Relaxed surfaces of TaRh3 (Pm-3m)

Miller indices refer to the conventional cell with roughly a = 3.9 Å. A slab's termination, or an adsorbate's site, needn't be the most stable one. Unless it was free, the lattice is the bulk crystal's, which may come from another functional.

A (111) slab (12 Rh and 4 Ta atoms), relaxed in RPBE:
16
Lattice="5.534 0 0 2.767 4.7926 0 0 0 21.6777" pbc="T T F"
Rh 4.156 2.4 7.477
Rh 6.912 2.4 7.477
Rh 5.534 4.786 7.477
Ta 0 0 7.635
Ta 5.534 3.195 9.564
Rh 1.381 0.798 9.722
Rh 4.153 0.798 9.722
Rh 2.767 3.198 9.722
Rh 5.534 1.595 11.956
Rh 4.148 3.995 11.956
Rh 6.92 3.995 11.956
Ta 2.767 1.598 12.114
Ta 0 0 14.043
Rh 2.767 0.007 14.201
Rh 1.389 2.393 14.201
Rh 4.145 2.393 14.201

A (111) slab with H added as an adsorbate (1 H, 12 Rh and 4 Ta atoms), relaxed in RPBE with the first 8 atoms held:
17
Lattice="5.534 0 0 2.767 4.7926 0 0 0 21.6777" pbc="T T F"
Rh 4.156 2.4 6.227
Rh 6.912 2.4 6.227
Rh 5.534 4.786 6.227
Ta 0 0 6.385
Ta 5.534 3.195 8.314
Rh 1.381 0.798 8.472
Rh 4.153 0.798 8.472
Rh 2.767 3.198 8.472
Rh 5.534 1.601 10.704
Rh 4.154 3.992 10.704
Rh 6.915 3.992 10.704
Ta 2.767 1.598 10.874
Ta 0 0 12.786
Rh 2.767 0.011 12.977
Rh 1.393 2.391 12.977
Rh 4.141 2.391 12.978
H 2.769 1.599 13.986

A (111) slab with H added as an adsorbate (1 H, 12 Rh and 4 Ta atoms), relaxed in RPBE with the first 8 atoms held:
17
Lattice="5.534 0 0 2.767 4.7926 0 0 0 21.6777" pbc="T T F"
Rh 4.156 2.4 6.227
Rh 6.912 2.4 6.227
Rh 5.534 4.786 6.227
Ta 0 0 6.385
Ta 5.534 3.195 8.314
Rh 1.381 0.798 8.472
Rh 4.153 0.798 8.472
Rh 2.767 3.198 8.472
Rh 5.533 1.601 10.706
Rh 4.158 3.989 10.701
Rh 6.914 3.993 10.706
Ta 2.764 1.599 10.877
Ta 2.778 4.786 12.798
Rh 1.385 2.395 12.949
Rh 2.749 0.013 12.969
Rh 4.13 2.405 12.969
H 3.941 0.919 14.027

A (111) slab with S added as an adsorbate (12 Rh, 1 S and 4 Ta atoms), relaxed in RPBE with the first 8 atoms held:
17
Lattice="5.534 0 0 2.767 4.7926 0 0 0 21.6777" pbc="T T F"
Rh 4.156 2.4 6.227
Rh 6.912 2.4 6.227
Rh 5.534 4.786 6.227
Ta 0 0 6.385
Ta 5.534 3.195 8.314
Rh 1.381 0.798 8.472
Rh 4.153 0.798 8.472
Rh 2.767 3.198 8.472
Rh 5.534 1.605 10.712
Rh 4.157 3.99 10.712
Rh 6.911 3.99 10.712
Ta 2.767 1.598 10.852
Ta 0 0 12.771
Rh 4.162 2.403 13.018
Rh 6.906 2.403 13.018
Rh 5.534 4.779 13.018
S 2.767 1.598 14.666
